Relaxed point defects in PtZnSn (F-43m)

Each is one defect in a periodic cell, named by the atoms that it adds and removes. Nearby atoms may have rearranged, and its site needn't be the most stable one. Unless it was free, the lattice is the bulk crystal's, which may come from another functional.

One interstitial H atom (HPt16Sn16Zn16), relaxed in r2SCAN with the lattice free:
49
Lattice="6.2228 -6.1334 -6.2315 6.1699 -6.1247 6.1699 -6.1786 -6.1422 -6.1786" pbc="T T T"
Sn 0.031 -12.239 -9.331
Zn 0.096 -9.252 -9.266
Pt 4.67 -10.753 -7.764
Pt -1.52 -10.731 -7.739
Zn 6.203 -18.372 -6.242
Zn 0.027 -12.278 -6.227
Sn 3.142 -12.316 -6.22
Zn 6.214 -12.309 -6.226
Sn 0.04 -9.194 -6.21
Zn 3.126 -9.2 -6.236
Sn 6.2 -9.192 -6.234
H 4.296 -15.477 -5.066
Pt 4.687 -13.943 -4.675
Pt 1.598 -10.753 -4.692
Pt -1.522 -7.662 -4.669
Pt 4.661 -7.631 -4.701
Sn 6.172 -12.279 -3.19
Zn 0.031 -9.206 -3.156
Sn 3.128 -9.192 -3.162
Zn 6.199 -9.199 -3.163
Zn 3.128 -6.105 -3.15
Sn 0.028 -12.259 -3.145
Zn 3.136 -12.309 -3.148
Sn -3.092 -9.185 -3.133
Zn -3.087 -6.144 -3.103
Sn -0.006 -6.125 -3.103
Zn -0.017 -3.073 -3.099
Sn 3.024 -3.085 -3.033
Pt 7.754 -13.782 -1.608
Pt -1.535 -10.737 -1.621
Pt 4.658 -10.73 -1.61
Pt 7.737 -7.654 -1.625
Pt 1.604 -7.638 -1.617
Pt 1.522 -1.504 -1.526
Zn 9.156 -9.287 -0.206
Zn 6.193 -12.268 -0.068
Sn 9.288 -12.217 -0.074
Sn 0.098 -9.219 -0.115
Sn 6.176 -9.177 -0.053
Sn 3.11 -12.246 -0.046
Zn 3.131 -9.2 -0.04
Sn 3.093 -6.112 -0.02
Zn 3.099 -3.067 0.001
Pt 1.57 -10.723 1.519
Pt 7.688 -10.728 1.505
Pt 4.64 -7.653 1.517
Pt 1.529 -4.596 1.527
Sn 3.099 -9.185 3.079
Zn 3.071 -6.135 3.063
